Relaxed surfaces of Ta2Cs2Rb3KO8 (R3)

Miller indices refer to the conventional cell with roughly a = 23.7 Å, c = 7.0 Å. A slab's termination, or an adsorbate's site, needn't be the most stable one. Unless it was free, the lattice is the bulk crystal's, which may come from another functional.

A (10-10) slab (12 Cs, 6 K, 48 O, 18 Rb and 12 Ta atoms), relaxed in r2SCAN with the first 45 atoms held:
96
Lattice="6.958 0 0 0 23.8136 0 0 0 31.3251" pbc="T T F"
O 1.995 8.656 12.696
O 2.904 1.563 12.838
O 6.704 22.311 12.774
O 2.683 19.496 12.91
Rb 2.671 22.474 13.132
Cs 6.662 1.61 13.201
O 2.683 4.525 13.269
Ta 0.835 13.409 13.358
Rb 5.367 5.56 13.495
O 2.624 13.679 13.815
O 0.364 11.699 13.873
O 4.652 8.323 13.959
K 4.355 15.77 14.222
O 6.782 14.638 14.331
Ta 3.154 19.087 14.648
Rb 3.048 10.986 14.657
O 4.943 18.556 14.654
Rb 0.141 9.103 14.78
Rb 2.46 6.608 15.064
O 2.143 17.63 15.226
Cs 6.662 20.895 15.469
Rb 2.671 2.844 15.737
O 2.904 20.604 15.691
O 6.704 3.235 15.775
O 0.013 6.288 16.151
K 6.674 17.159 16.261
Cs 5.746 12.659 16.424
K 2.035 14.699 16.444
O 4.314 5.027 16.494
Ta 6.139 4.726 16.728
O 2.332 9.203 16.817
Rb 4.779 8.102 17.083
O 1.855 12.151 17.169
O 4.462 15.359 17.37
O 6.634 10.131 17.737
Ta 1.5 10.483 17.881
Cs 3.427 18.161 18.038
O 6.494 19.06 18.105
Rb 2.671 22.31 18.058
Cs 6.662 1.309 18.257
O 2.904 1.647 18.398
O 6.704 22.081 18.378
O 6.494 4.51 18.528
O 0.304 15.392 18.458
Rb 0.729 7.267 18.775
Rb 0.03 18.869 8.345
O 4.407 15.195 8.945
Rb 0.222 14.844 9.142
O 4.708 18.222 9.374
O 1.911 17.039 9.489
Cs 2.674 0.407 9.759
K 6.565 2.759 9.826
Ta 3.739 16.692 9.789
O 0.132 21.036 10.063
Rb 2.691 20.1 10.209
O 6.719 0.249 10.317
O 2.048 3.313 10.536
Cs 1.557 6.272 10.826
O 4.371 22.154 10.868
Ta 6.217 22.398 10.982
O 4.227 7.282 11.204
Cs 4.209 13.255 11.299
Rb 0.202 10.491 11.38
O 0.587 13.526 11.517
O 4.946 3.423 11.64
O 3.968 16.432 11.609
O 4.397 10.335 11.706
Rb 5.426 19.16 11.941
Ta 3.145 3.212 12.047
Ta 3.835 8.679 12.33
Cs 1.148 16.841 12.467
Ta 5.468 15.06 18.906
Cs 3.384 4.907 19.243
Ta 6.16 20.518 19.204
O 5.212 13.315 19.479
O 4.337 20.604 19.546
O 2.063 10.404 19.656
O 5.133 7.505 19.781
Cs 2.19 13.501 19.91
Rb 5.085 10.527 20.068
Ta 3.03 1.45 20.245
O 4.921 16.286 20.165
Rb 0.351 17.516 20.475
O 4.835 1.567 20.707
O 2.316 23.603 20.689
O 0.16 20.345 20.798
K 6.376 3.744 21.026
O 2.006 2.788 21.051
Rb 6.593 23.298 21.302
Ta 5.551 7.117 21.543
O 0.418 6.637 21.609
Rb 2.695 21.063 21.551
O 4.505 5.649 22.011
Cs 2.142 8.983 22.228
O 5.149 8.655 22.469
K 2.214 4.875 22.627

A (10-10) slab (12 Cs, 6 K, 48 O, 18 Rb and 12 Ta atoms), relaxed in r2SCAN with the first 52 atoms held:
96
Lattice="6.958 0 0 0 23.8136 0 0 0 32.2148" pbc="T T F"
Cs 4.342 8.988 12.476
O 0.584 8.697 12.698
Rb 0.352 14.75 12.744
O 4.384 15.142 12.782
O 4.652 18.194 13.157
K 4.355 5.252 13.267
Cs 3.427 0.752 13.431
K 6.674 2.792 13.451
O 1.995 16.934 13.501
Ta 3.819 16.633 13.734
O 0.013 21.11 13.824
Rb 2.46 20.009 14.089
O 6.494 0.244 14.175
O 2.143 3.452 14.376
O 4.314 22.038 14.744
Ta 6.139 22.39 14.888
Cs 1.107 6.255 15.044
O 4.175 7.153 15.112
Rb 0.352 10.403 15.064
Cs 4.342 13.216 15.264
O 4.384 10.174 15.385
O 0.584 13.554 15.404
O 4.943 3.485 15.465
O 4.175 16.417 15.534
Rb 5.367 19.174 15.782
Ta 3.154 3.224 15.927
Ta 3.819 8.604 16.2
Cs 1.107 16.807 16.346
O 1.995 8.656 16.577
O 2.904 1.563 16.719
O 6.704 22.311 16.655
O 2.683 19.496 16.791
Rb 2.671 22.474 17.013
Cs 6.662 1.61 17.082
O 2.683 4.525 17.15
Ta 0.835 13.409 17.239
Rb 5.367 5.56 17.376
O 2.624 13.679 17.696
O 4.652 8.323 17.84
O 0.364 11.699 17.754
K 4.355 15.77 18.103
O 6.782 14.638 18.212
Rb 3.048 10.986 18.538
O 4.943 18.556 18.535
Ta 3.154 19.087 18.53
Rb 0.141 9.103 18.661
Rb 2.46 6.608 18.945
O 2.143 17.63 19.107
Cs 6.662 20.895 19.35
Rb 2.671 2.844 19.618
O 2.904 20.604 19.572
O 6.704 3.235 19.656
O 2.129 19.587 8.191
Cs 1.846 1.289 8.327
Rb 5.18 22.511 8.355
O 4.987 1.683 8.564
O 1.059 22.411 8.854
Ta 1.185 20.62 9.361
Rb 4.085 18.413 9.528
Cs 4.897 5.707 9.657
O 6.381 20.037 9.709
O 0.044 7.483 9.97
Ta 5.362 1.681 10.364
O 0.221 1.978 10.721
O 4.963 23.771 10.944
O 2.112 20.498 10.982
O 4.337 2.905 11.335
K 1.887 3.945 11.522
O 2.606 6.624 11.537
Ta 0.804 7.203 11.606
Rb 0.702 23.093 11.686
Rb 4.695 21.101 11.818
Rb 0.203 18.611 12.121
O 6.812 5.738 12.304
K 6.665 16.891 19.822
O 6.891 6.244 19.866
K 2.139 14.59 20.267
Cs 5.83 12.513 20.363
Ta 6.135 4.713 20.638
O 4.262 5.015 20.593
O 2.487 9.019 20.826
O 1.937 11.991 20.992
O 4.615 15.38 20.983
Rb 5.054 8.011 21.131
O 6.805 10.042 21.913
Ta 1.69 10.361 21.855
O 0.411 15.667 22.164
O 6.812 4.701 22.335
Cs 2.696 17.745 22.282
Rb 2.005 6.186 22.36
Ta 5.57 15.272 22.59
O 5.406 13.533 23.233
O 2.47 10.521 23.519
Cs 2.221 13.637 23.734
O 4.744 16.463 23.697
Rb 5.201 10.959 23.981

A (14-50) slab (18 Cs, 9 K, 72 O, 27 Rb and 18 Ta atoms), relaxed in r2SCAN with the first 51 atoms held:
144
Lattice="6.958 0 0 2.3193 36.3758 0 0 0 29.8497" pbc="T T F"
Rb 2.671 8.603 12.659
Cs 6.662 35.557 12.69
O 2.904 35.916 12.765
K 2.035 24.979 12.88
O 2.683 5.637 13.003
Rb 2.671 32.757 13.026
Cs 1.107 2.913 13.075
Rb 2.46 16.773 13.054
Cs 5.746 22.971 13.246
O 6.704 32.593 13.384
O 4.462 25.802 13.664
O 6.494 29.575 13.687
Cs 3.427 28.68 13.791
O 1.855 22.613 14.073
O 6.971 16.664 14.182
O 2.332 19.653 14.285
Rb 2.671 13.203 14.426
O 6.704 13.595 14.39
Ta 6.139 31.205 14.481
Ta 3.154 36.12 14.594
O 7.262 26.039 14.727
Ta 3.154 5.564 14.788
O 4.314 15.491 14.757
Rb 4.779 18.621 14.754
O 4.314 31.327 14.842
O 4.943 5.044 14.893
O 2.624 0.096 14.992
K 4.355 2.226 14.996
Ta 6.139 15.239 15.043
O 6.634 20.737 15.013
Ta 1.5 21.111 15.088
Ta 5.473 25.871 15.231
O 6.782 1.135 15.317
Cs 6.662 7.494 15.252
O 2.683 34.539 15.423
O 2.904 7.25 15.525
O 2.143 4.242 15.631
O 6.971 31.239 16.145
O 5.002 27.38 16.186
Rb 7.687 28.439 16.212
O 5.223 24.389 16.322
Rb 5.367 33.986 16.327
Rb 7.687 18.121 16.574
K 6.674 3.975 16.736
Cs 2.023 24.504 16.67
O 2.065 21.367 16.838
Rb 2.46 32.161 16.804
O 6.494 15.367 16.852
Cs 6.662 12.173 17.191
Rb 4.991 21.594 17.159
O 2.904 12.531 17.265
Cs 4.288 22.621 8.149
O 7.364 23.014 8.32
Rb 6.977 4.052 8.634
Cs 7.277 27.018 8.634
Rb 7.193 20.039 8.705
O 2.31 28.976 8.691
K 6.579 11.96 8.761
Cs 1.864 15.572 8.831
Cs 2.651 9.569 8.889
O 4.429 16.867 9.151
O 4.405 19.971 9.164
O 2.116 12.498 9.277
O 6.711 9.546 9.461
O 4.704 3.661 9.803
O 7.054 6.535 9.841
O 4.435 0.604 10.007
Ta 3.858 18.397 10
Rb 0.264 0.262 10.146
O 1.917 2.505 10.129
Ta 7.772 23.298 10.094
Rb 2.667 5.67 10.239
O 1.993 18.32 10.158
O 4.978 28.246 10.222
Ta 3.176 28.827 10.295
O 2.643 23.599 10.372
Ta 3.743 2.238 10.513
O 4.353 7.836 10.452
Ta 6.207 8.069 10.468
O 4.935 12.854 10.452
Ta 3.117 12.77 10.829
Cs 6.804 30.691 10.769
O 6.782 24.689 10.85
K 4.304 25.652 10.852
O 7.354 21.717 10.969
O 2.25 27.468 11.197
O 2.999 30.39 11.281
O 2.662 14.418 11.536
Rb 5.456 15.47 11.495
O 4.548 18.348 11.727
Rb 3.032 21.113 11.833
Rb 5.415 5.118 12.105
O 2.785 11.433 12.078
O 6.737 8.35 12.225
O 3.953 2.361 12.349
Rb 7.104 19.171 12.276
K 6.745 27.339 12.29
Cs 6.566 11.385 12.414
K 2.04 1.602 17.339
Rb 2.72 9.434 17.39
Cs 3.387 15.904 17.472
O 5.121 18.549 17.484
Rb 4.759 29.831 17.486
O 6.746 9.271 17.759
Cs 8.115 35.867 17.761
O 4.528 2.436 17.99
O 6.566 6.275 18.263
Cs 3.293 5.366 18.409
O 8.63 26.754 18.541
O 2.222 29.687 18.616
O 4.173 35.482 18.589
O 4.691 32.516 18.816
Ta 6.181 7.954 18.941
Rb 4.729 26.484 18.86
Ta 3.025 12.715 19.114
O 4.346 8.071 19.206
O 0.273 2.754 19.314
Ta 5.516 18.542 19.292
Rb 7.235 31.617 19.294
K 6.362 15.133 19.444
O 7.342 18.091 19.471
Ta 8.327 28.292 19.53
Ta 5.408 2.458 19.634
O 4.827 12.936 19.551
O 1.984 14.173 19.643
O 6.485 28.756 19.589
Cs 2.08 20.541 19.669
O 9.015 33.691 19.741
Ta 3.901 33.984 19.654
O 2.321 11.171 19.873
O 5.096 20.237 19.871
O 4.474 17.191 20.039
O 5.138 0.844 20.513
O 4.745 3.866 20.617
O 7.07 8.146 20.573
Rb 6.627 11.091 20.592
K 2.184 16.548 20.786
Rb 7.099 5.229 20.85
Rb 4.182 30.025 20.939
Cs 2.115 1.032 20.974
Rb 2.714 8.854 21.124
O 2.242 28.233 21.134
O 4.665 34.335 21.299
Rb 7.389 34.812 21.65

A (11-20) slab (6 Cs, 3 K, 24 O, 9 Rb and 6 Ta atoms), relaxed in r2SCAN with the first 18 atoms held:
48
Lattice="6.958 0 0 2.3193 13.7488 0 0 0 28.7382" pbc="T T F"
K 4.355 8.294 12.261
O 5.002 2.373 12.923
O 4.175 10.863 12.907
Ta 3.819 12.664 13.124
Cs 8.065 10.051 13.298
O 8.953 12.897 13.425
K 6.674 6.256 13.649
Rb 0.729 2.147 13.958
O 2.143 7.291 14.121
Cs 3.427 4.479 14.652
O 4.652 13.24 14.685
Rb 4.779 0.578 15.006
O 4.943 7.863 15.047
O 6.494 4.411 15.551
Ta 3.154 7.868 15.578
Rb 5.367 10.616 15.665
O 2.683 9.607 15.987
Rb 2.46 12.308 16.5
O 6.886 8.572 8.439
Cs 4.963 6.619 9.007
Cs 4.497 10.869 9.752
O 5.042 2.832 9.993
Ta 7.789 8.955 9.982
Cs 2.052 2.282 10.052
O 2.634 8.379 10.077
O 7.619 10.76 10.392
Rb 7.361 13.58 11.197
O 6.879 7.976 11.296
K 1.975 6.097 11.507
Ta 5.449 3.607 11.609
O 4.387 13.602 11.618
O 7.283 3.979 11.784
O 4.463 5.176 11.881
O 6.984 1.643 16.697
Ta 6.2 3.308 17.022
O 2.896 6.843 17.103
O 4.35 3.063 17.183
Cs 6.555 7.044 17.438
Rb 2.569 0.945 17.494
O 6.843 12.639 17.524
O 6.31 9.837 18.391
O 6.961 4.095 18.505
Rb 2.701 4.698 18.692
Rb 2.35 9.689 18.831
Ta 6.007 11.611 18.845
O 4.163 12.07 18.783
Rb 6.474 0.018 19.618
O 6.915 12.057 20.366

A (02-21) slab (12 Cs, 6 K, 48 O, 18 Rb and 12 Ta atoms), relaxed in r2SCAN with the first 35 atoms held:
96
Lattice="14.5102 0 0 -5.0308 13.6102 0 0 0 28.5067" pbc="T T F"
Rb 10.889 6.364 12.108
O 1.385 8.086 12.219
Rb 7.678 9.413 12.368
Ta 6.099 0.487 12.451
K 3.461 9.854 12.528
Rb 8.037 3.421 12.749
Rb -0.783 3.852 12.66
O 4.28 0.53 12.826
O 5.151 7.822 12.784
Ta 6.068 6.222 12.888
O 7.889 6.596 12.983
K 4.376 13.042 13.208
O 10.707 9.101 13.307
Rb -1.088 8.166 13.64
O 7.104 1.001 13.937
Rb -3.346 13.398 13.958
O 13.523 1.464 14.34
O 5.477 5.234 14.345
O 12.102 5.339 14.445
Cs 2.707 6.702 14.549
Cs 0.309 11.388 14.572
O 3.257 10.716 15.057
Rb 9.449 6.909 15.16
Cs 10.574 2.923 15.301
O 6.029 13.435 15.28
O 8.83 12.315 15.472
Ta 12.853 0.249 15.574
Cs 6.331 10.405 15.593
Cs 5.348 2.572 15.817
Rb 10.46 10.112 15.794
O 0.167 5.9 16.023
Ta -1.689 5.845 16.088
O -2.103 12.125 16.165
K 3.012 13.514 16.27
O -2.43 7.512 16.455
O 9.562 2.371 8.637
Cs -1.445 5.484 8.709
Rb 8.815 10.792 8.873
O 6.24 12.085 9.018
Rb 7.078 3.572 9.315
Cs 3.393 13.449 9.308
O 1.241 6.837 9.44
Cs 4.162 7.283 9.661
O 3.753 10.3 9.741
O 6.659 9.229 9.752
Rb 8.222 6.908 10.046
Ta 5.551 10.709 10.019
O 12.247 3.117 10.119
Ta 10.399 2.893 10.189
O 10.242 8.818 10.362
Cs -1.691 12.833 10.447
K 1.004 10.034 10.465
O 9.532 4.49 10.635
O 6.337 1.729 11.098
Ta 0.911 6.575 11.234
O 5.839 5.279 11.284
O -0.914 6.324 11.43
O -1.654 10.14 11.404
O -4.246 11.593 11.435
Cs 12.616 0.128 11.455
O 9.982 1.631 11.498
Ta -3.48 9.904 11.645
O 5.727 11.249 11.792
O 1.562 12.413 11.831
O 1.779 5.092 11.942
Rb 3.927 3.418 12.154
O 2.836 1.44 16.702
Cs 0.549 3 16.794
O 8.163 8.615 16.764
Ta 2.938 10.087 16.799
O 8.629 4.628 16.922
O 1.125 9.775 17.034
O 0.418 13.532 16.98
Rb 6.366 6.328 17.232
O 3.757 8.455 17.182
Ta -1.42 13.455 17.245
O 12.974 0.921 17.314
O 12.322 4.631 17.388
O 9.27 1.752 17.738
Rb 1.285 7.27 18.022
O 3.615 11.342 17.982
K 5.664 13.016 18.107
Rb -1.621 10.05 18.236
Ta 8.441 3.351 18.278
Ta 8.304 9.324 18.48
Rb 9.805 12.587 18.487
O 6.642 3.081 18.625
O 7.242 10.858 18.562
Rb 10.226 6.424 18.814
O 10.097 9.731 18.764
K 11.651 2.702 18.905
O -1.759 13.011 19.003
Rb 6.051 0.628 19.582
O 7.571 8.038 19.566
O 9.454 3.942 19.693
Cs 5.012 9.429 19.894
